Relaxed crystal structures

PdAu3Sb2 (R-3m), relaxed in r2SCAN:
{"group": "R-3m", "cell": {"a": 5.52, "c": 14.79}, "sites": [["Sb", "6c", 0, 0, 0.3248], ["Pd", "3a", 0, 0, 0], ["Au", "9d", 0.5, 0, 0.5]]}

PdAu3Bi2 (R-3m), relaxed in r2SCAN:
{"group": "R-3m", "cell": {"a": 5.529, "c": 14.314}, "sites": [["Bi", "6c", 0, 0, 0.3787], ["Pd", "3a", 0, 0, 0], ["Au", "9d", 0.5, 0, 0.5]]}

PdAu2Bi3 (P63/mcm), relaxed in r2SCAN:
{"group": "P6_3/mcm", "cell": {"a": 7.814, "c": 5.602}, "sites": [["Pd", "2b", 0, 0, 0], ["Au", "4d", "1/3", "2/3", 0], ["Bi", "6g", 0.3169, 0, 0.25]]}

PdAg2Bi3 (P63/mcm), relaxed in r2SCAN:
{"group": "P6_3/mcm", "cell": {"a": 7.79, "c": 5.659}, "sites": [["Pd", "2b", 0, 0, 0], ["Ag", "4d", "1/3", "2/3", 0], ["Bi", "6g", 0.314, 0, 0.25]]}

PdAu2Bi3 (R-3m), relaxed in r2SCAN:
{"group": "R-3m", "cell": {"a": 4.341, "c": 27.212}, "sites": [["Pd", "3a", 0, 0, 0], ["Au", "6c", 0, 0, 0.1077], ["Bi", "3b", 0, 0, 0.5], ["Bi", "6c", 0, 0, 0.2848]]}

PdAu2Bi3 (P63mc), relaxed in r2SCAN:
{"group": "P6_3mc", "cell": {"a": 4.248, "c": 18.943}, "sites": [["Au", "2a", 0, 0, 0], ["Bi", "2b", "1/3", "2/3", 0.5906], ["Pd", "2b", "1/3", "2/3", 0.1682], ["Bi", "2a", 0, 0, 0.2392], ["Au", "2b", "1/3", "2/3", 0.3263], ["Bi", "2b", "1/3", "2/3", 0.911]]}

PdAu2Bi3 (Cmcm), relaxed in r2SCAN:
{"group": "Cmcm", "cell": {"a": 12.317, "b": 10.913, "c": 4.209}, "sites": [["Pd", "4c", 0, 0.4116, 0.25], ["Au", "8g", 0.3349, 0.4099, 0.25], ["Bi", "4c", 0, 0.1564, 0.25], ["Bi", "8g", 0.347, 0.1381, 0.25]]}

PdAu2In3 (Cmcm), relaxed in r2SCAN:
{"group": "Cmcm", "cell": {"a": 10.583, "b": 10.652, "c": 4.298}, "sites": [["Pd", "4c", 0, 0.4148, 0.25], ["Au", "8g", 0.3287, 0.4088, 0.25], ["In", "4c", 0, 0.1553, 0.25], ["In", "8g", 0.3432, 0.1446, 0.25]]}

PdAu2Bi3 (P6322), relaxed in r2SCAN:
{"group": "P6_322", "cell": {"a": 7.805, "c": 5.604}, "sites": [["Pd", "2c", "1/3", "2/3", 0.25], ["Au", "2b", 0, 0, 0.25], ["Au", "2d", "1/3", "2/3", 0.75], ["Bi", "6g", 0.3419, 0, 0]]}

PdAu2Bi3 (R3m), relaxed in r2SCAN:
{"group": "R3m", "cell": {"a": 4.412, "c": 26.283}, "sites": [["Pd", "3a", 0, 0, 0], ["Au", "3a", 0, 0, 0.1077], ["Au", "3a", 0, 0, 0.2208], ["Bi", "3a", 0, 0, 0.3823], ["Bi", "3a", 0, 0, 0.8301], ["Bi", "3a", 0, 0, 0.6126]]}
